Relaxed point defects in Ag2HgSnSe4 (I-4)

Each is one defect in a periodic cell, named by the atoms that it adds and removes. Nearby atoms may have rearranged, and its site needn't be the most stable one. Unless it was free, the lattice is the bulk crystal's, which may come from another functional.

Ag in place of one Hg atom (Ag33Hg15Se64Sn16, charge -1), relaxed in r2SCAN+rVV10:
128
Lattice="0 -12.2 -11.9161 -12.2 0 -11.9161 12.2 0 -11.9161" pbc="T T T"
Hg -3.013 -12.19 -32.75
Ag 0.001 -9.147 -32.744
Se -1.45 -10.695 -31.21
Sn -6.099 -12.192 -29.772
Sn 0.048 -12.192 -29.758
Ag 3.014 -9.182 -29.779
Ag -3 -9.105 -29.789
Se -4.562 -10.728 -28.34
Se 1.474 -10.712 -28.3
Se -1.452 -7.602 -28.294
Ag -3.034 -12.184 -26.786
Ag 3.025 -12.172 -26.83
Ag 0.003 -9.174 -26.81
Hg 6.043 -9.169 -26.815
Hg -6.051 -9.136 -26.81
Ag -3.009 -6.156 -26.828
Ag 3.001 -6.125 -26.768
Hg 0.007 -3.103 -26.822
Se 4.503 -10.664 -25.253
Se -7.679 -10.649 -25.288
Se -1.58 -10.616 -25.312
Se 1.557 -7.701 -25.306
Se -4.508 -7.638 -25.251
Se -1.582 -4.584 -25.269
Ag -6.095 -12.195 -23.856
Ag -0.046 -12.155 -23.886
Ag 0.044 -6.142 -23.88
Sn -9.147 -9.157 -23.821
Sn -3.047 -9.2 -23.833
Sn 3.044 -9.102 -23.833
Sn 9.148 -9.144 -23.823
Sn -3.043 -3.055 -23.833
Sn 3.049 -3.046 -23.819
Se -10.663 -10.615 -22.362
Se 1.531 -10.6 -22.395
Se 7.651 -10.625 -22.368
Se -7.647 -7.675 -22.369
Se -1.533 -7.703 -22.396
Se 4.595 -7.688 -22.355
Se -4.559 -4.515 -22.368
Se 1.535 -4.52 -22.376
Se -1.533 -1.586 -22.377
Se -4.599 -10.609 -22.349
Hg 3.032 -12.174 -20.889
Ag 0.001 -9.151 -20.865
Hg -3.036 -6.139 -20.887
Hg 3.066 -6.103 -20.88
Ag -6.098 -3.052 -20.851
Ag -0.009 -3.063 -20.857
Ag 6.115 -9.167 -20.841
Ag -6.118 -9.134 -20.831
Hg 9.153 -6.091 -20.836
Hg 3.044 -0.012 -20.835
Se -7.573 -10.694 -19.306
Se -1.468 -10.701 -19.327
Se 4.628 -10.697 -19.316
Se -10.746 -7.606 -19.292
Se -4.633 -7.605 -19.309
Se 1.465 -7.6 -19.327
Se 7.569 -7.61 -19.311
Se -7.563 -4.601 -19.323
Se -1.475 -4.609 -19.324
Se 4.631 -4.591 -19.311
Se -4.639 -1.499 -19.324
Se 1.458 -1.532 -19.33
Ag -3.048 -9.16 -17.899
Ag 3.049 -9.142 -17.901
Sn -6.105 -6.105 -17.852
Sn 0.006 -6.096 -17.863
Sn 6.1 -6.101 -17.863
Ag -3.049 -3.047 -17.907
Ag 3.047 -3.044 -17.889
Sn 6.102 -0.002 -17.863
Sn 12.156 -6.11 -17.84
Se -4.594 -10.726 -16.409
Se 1.512 -10.733 -16.418
Se -7.643 -7.556 -16.409
Se -1.514 -7.567 -16.417
Se 4.592 -7.575 -16.412
Se 7.631 -4.66 -16.402
Se -10.676 -4.642 -16.432
Se -4.581 -4.631 -16.413
Se 1.506 -4.627 -16.402
Se -7.619 -1.467 -16.411
Se -1.526 -1.456 -16.432
Se 4.581 -1.457 -16.406
Hg 0 -9.152 -14.902
Ag -3.048 -6.103 -14.888
Ag 3.053 -6.106 -14.899
Hg -6.104 -3.056 -14.891
Hg 6.109 -3.058 -14.927
Hg -0.01 -3 -14.904
Se -1.584 -10.656 -13.359
Se -4.526 -7.657 -13.373
Se 1.584 -7.647 -13.358
Se -7.697 -4.56 -13.362
Se -1.578 -4.55 -13.365
Se 4.519 -4.557 -13.368
Se -10.626 -1.553 -13.364
Se -4.515 -1.546 -13.358
Se 7.68 -1.546 -13.363
Se 1.581 -1.518 -13.348
Ag 0.006 -12.199 -11.935
Ag -6.105 -6.103 -11.946
Ag -0.007 -6.102 -11.938
Ag 6.099 -6.098 -11.934
Sn -3.051 -3.055 -11.903
Sn 3.046 -3.05 -11.915
Ag 6.101 0.001 -11.932
Se -4.569 -4.523 -10.455
Se 1.532 -4.517 -10.459
Se -7.635 -1.578 -10.455
Se -1.534 -1.582 -10.46
Se 4.561 -1.588 -10.453
Se -1.538 -7.684 -10.448
Hg -3.067 -0.002 -8.967
Hg 3.015 -6.117 -8.92
Ag -6.099 -3.049 -8.934
Ag 0.006 -3.045 -8.937
Se -1.462 -4.576 -7.408
Se -4.628 -1.512 -7.395
Se 1.47 -1.496 -7.405
Ag -3.05 -3.062 -5.968
Ag 3.051 -3.053 -5.989
Sn -0.008 -0.004 -5.947
Se -1.509 -1.474 -4.485
Ag -3.052 0.001 -2.979
Ag 3.045 -0.001 -2.973
